Relaxed structures: Pmmn CrSBr(001) on P42/mnm SnO2(110)

4 cells of CrSBr(001) on 3 of SnO2(110), with [100] along [1-10]; the film is strained by +1.3% and −4.7% in the plane and +1.9% along its normal. The learned potential PET-MAD placed the film on the substrate, for up to three pairs of terminations. DFT then relaxed up to 6 Å on each side of the interface, with the rest of the substrate held and the rest of the film rigid, and the same atoms of each slab alone.

The interface (24 Br, 24 Cr, 72 O, 24 S and 36 Sn atoms), relaxed in r2SCAN+rVV10:
180
Lattice="0 6.7203 0 -9.6145 0 0 0 0 57.6" pbc="T T F"
O -6.411 0 6.845
O -3.206 0 6.845
O -0.001 0 6.845
O -8.012 2.111 8.018
O -4.807 2.111 8.018
O -1.602 2.111 8.018
O -8.013 4.6 8.015
O -4.808 4.6 8.015
O -1.603 4.6 8.015
Sn -8.012 6.716 8.01
Sn -4.808 6.716 8.01
Sn -1.603 6.716 8.01
Sn -6.411 3.356 8.281
Sn -3.206 3.356 8.281
Sn -0.001 3.356 8.281
O -9.613 6.716 9.458
O -6.408 6.716 9.458
O -3.203 6.716 9.458
O -6.41 3.359 10.274
O -3.205 3.359 10.274
O -0.001 3.359 10.274
Sn -6.41 6.718 11.504
Sn -3.205 6.718 11.504
Sn 0 6.718 11.504
O -8.012 1.313 11.551
O -4.807 1.313 11.551
O -1.602 1.313 11.551
Sn -8.012 3.358 11.594
Sn -4.808 3.358 11.594
Sn -1.603 3.358 11.594
O -8.012 5.403 11.552
O -4.807 5.403 11.552
O -1.603 5.403 11.552
O -6.41 3.36 12.85
O -3.205 3.36 12.85
O 0 3.36 12.85
O -6.41 0 13.598
O -3.205 0 13.598
O 0 0 13.598
Sn -8.012 0 14.904
Sn -4.807 0 14.904
Sn -1.602 0 14.904
O -8.012 2.054 14.904
O -4.807 2.054 14.904
O -1.602 2.054 14.904
Sn -6.41 3.36 14.904
Sn -3.205 3.36 14.904
Sn 0 3.36 14.904
O -8.012 4.666 14.904
O -4.807 4.666 14.904
O -1.602 4.666 14.904
O -6.41 0 16.21
O -3.205 0 16.21
O 0 0 16.21
O -6.41 3.36 16.958
O -3.205 3.36 16.958
O 0 3.36 16.958
Sn -6.41 0 18.264
Sn -3.205 0 18.264
Sn 0 0 18.264
O -8.012 1.306 18.264
O -4.807 1.306 18.264
O -1.602 1.306 18.264
Sn -8.012 3.36 18.264
Sn -4.807 3.36 18.264
Sn -1.602 3.36 18.264
O -8.012 5.414 18.264
O -4.807 5.414 18.264
O -1.602 5.414 18.264
O -6.41 3.36 19.571
O -3.205 3.36 19.571
O 0 3.36 19.571
O -6.41 0 20.319
O -3.205 0 20.319
O 0 0 20.319
Sn -8.012 0.002 21.581
Sn -4.807 0.002 21.581
Sn -1.603 0.002 21.58
O -8.013 2.044 21.619
O -4.806 2.045 21.618
O -1.603 2.045 21.618
O -8.013 4.679 21.617
O -4.807 4.679 21.616
O -1.603 4.679 21.617
Sn -6.41 3.362 21.663
Sn -3.205 3.362 21.666
Sn -0.001 3.362 21.665
O -6.41 0.001 22.909
O -3.205 0.002 22.906
O -0.001 0.002 22.907
O -6.41 3.364 23.701
O -3.204 3.365 23.708
O -0.004 3.364 23.704
Sn -6.41 0.003 24.901
Sn -3.204 0.004 24.896
Sn 0 0.004 24.898
O -8.012 1.252 25.143
O -4.806 1.252 25.14
O -1.603 1.253 25.137
Sn -8.016 3.364 25.141
Sn -4.803 3.364 25.149
O -8.013 5.477 25.143
O -4.805 5.477 25.14
O -1.603 5.476 25.139
Sn -1.605 3.365 25.158
O -9.612 3.365 26.317
O -6.412 3.365 26.302
O -3.207 3.364 26.328
Br -6.009 1.682 28.814
Br -1.203 1.686 28.809
Br -6.009 5.073 28.813
Br -1.204 5.069 28.808
Cr -1.205 0.018 30.647
Cr -6.011 3.378 30.641
Cr -1.202 3.378 30.638
Cr -6.007 0.018 30.651
S -8.414 0.018 31.034
S -3.607 0.018 31.036
S -8.414 3.378 31.029
S -3.607 3.378 31.028
S -6.01 1.703 32.299
S -1.203 1.702 32.296
S -6.01 5.053 32.299
S -1.203 5.054 32.296
Cr -8.414 1.699 32.684
Cr -3.607 1.7 32.684
Cr -8.414 5.057 32.684
Cr -3.607 5.057 32.684
Br -8.414 0.018 34.513
Br -3.607 0.018 34.513
Br -8.414 3.378 34.513
Br -3.607 3.378 34.513
Br -6.01 1.698 36.96
Br -1.203 1.698 36.96
Br -6.01 5.058 36.96
Br -1.203 5.058 36.96
Cr -6.01 0.018 38.771
Cr -1.203 0.018 38.771
Cr -6.01 3.378 38.771
Cr -1.203 3.378 38.771
S -8.414 0.018 39.183
S -3.607 0.018 39.183
S -8.414 3.378 39.183
S -3.607 3.378 39.183
S -6.01 1.698 40.413
S -1.203 1.698 40.413
S -6.01 5.058 40.413
S -1.203 5.058 40.413
Cr -8.414 1.698 40.825
Cr -3.607 1.698 40.825
Cr -8.414 5.058 40.825
Cr -3.607 5.058 40.825
Br -8.414 0.018 42.636
Br -3.607 0.018 42.636
Br -8.414 3.378 42.636
Br -3.607 3.378 42.636
Br -6.01 1.698 45.083
Br -1.203 1.698 45.083
Br -6.01 5.058 45.083
Br -1.203 5.058 45.083
Cr -6.01 0.018 46.893
Cr -1.203 0.018 46.893
Cr -6.01 3.378 46.893
Cr -1.203 3.378 46.893
S -8.414 0.018 47.305
S -3.607 0.018 47.305
S -8.414 3.378 47.305
S -3.607 3.378 47.305
S -6.01 1.698 48.536
S -1.203 1.698 48.536
S -6.01 5.058 48.536
S -1.203 5.058 48.536
Cr -8.414 1.698 48.948
Cr -3.607 1.698 48.948
Cr -8.414 5.058 48.948
Cr -3.607 5.058 48.948
Br -8.414 0.018 50.758
Br -3.607 0.018 50.758
Br -8.414 3.378 50.758
Br -3.607 3.378 50.758

The strained slab of Pmmn CrSBr(001) alone (24 Br, 24 Cr and 24 S atoms), relaxed in r2SCAN+rVV10:
72
Lattice="0 6.7203 0 -9.6145 0 0 0 0 35.84" pbc="T T F"
Br -6.01 1.699 6.944
Br -1.203 1.699 6.944
Br -6.01 5.059 6.944
Br -1.203 5.059 6.944
Cr -6.01 0.018 8.774
Cr -1.203 0.018 8.774
Cr -6.01 3.379 8.774
Cr -1.203 3.379 8.774
S -8.414 0.018 9.164
S -3.606 0.018 9.164
S -8.414 3.379 9.164
S -3.606 3.379 9.164
S -6.01 1.699 10.423
S -1.202 1.699 10.423
S -6.01 5.059 10.423
S -1.202 5.059 10.423
Cr -8.413 1.699 10.811
Cr -3.606 1.699 10.811
Cr -8.413 5.059 10.811
Cr -3.606 5.059 10.811
Br -8.414 0.018 12.635
Br -3.607 0.018 12.635
Br -8.414 3.379 12.635
Br -3.607 3.379 12.635
Br -6.01 1.699 15.082
Br -1.203 1.699 15.082
Br -6.01 5.059 15.082
Br -1.203 5.059 15.082
Cr -6.01 0.018 16.893
Cr -1.203 0.018 16.893
Cr -6.01 3.379 16.893
Cr -1.203 3.379 16.893
S -8.414 0.018 17.305
S -3.607 0.018 17.305
S -8.414 3.379 17.305
S -3.607 3.379 17.305
S -6.01 1.699 18.535
S -1.203 1.699 18.535
S -6.01 5.059 18.535
S -1.203 5.059 18.535
Cr -8.414 1.699 18.947
Cr -3.607 1.699 18.947
Cr -8.414 5.059 18.947
Cr -3.607 5.059 18.947
Br -8.414 0.018 20.758
Br -3.607 0.018 20.758
Br -8.414 3.379 20.758
Br -3.607 3.379 20.758
Br -6.01 1.699 23.205
Br -1.203 1.699 23.205
Br -6.01 5.059 23.205
Br -1.203 5.059 23.205
Cr -6.01 0.018 25.015
Cr -1.203 0.018 25.015
Cr -6.01 3.379 25.015
Cr -1.203 3.379 25.015
S -8.414 0.018 25.427
S -3.607 0.018 25.427
S -8.414 3.379 25.427
S -3.607 3.379 25.427
S -6.01 1.699 26.658
S -1.203 1.699 26.658
S -6.01 5.059 26.658
S -1.203 5.059 26.658
Cr -8.414 1.699 27.07
Cr -3.607 1.699 27.07
Cr -8.414 5.059 27.07
Cr -3.607 5.059 27.07
Br -8.414 0.018 28.88
Br -3.607 0.018 28.88
Br -8.414 3.379 28.88
Br -3.607 3.379 28.88
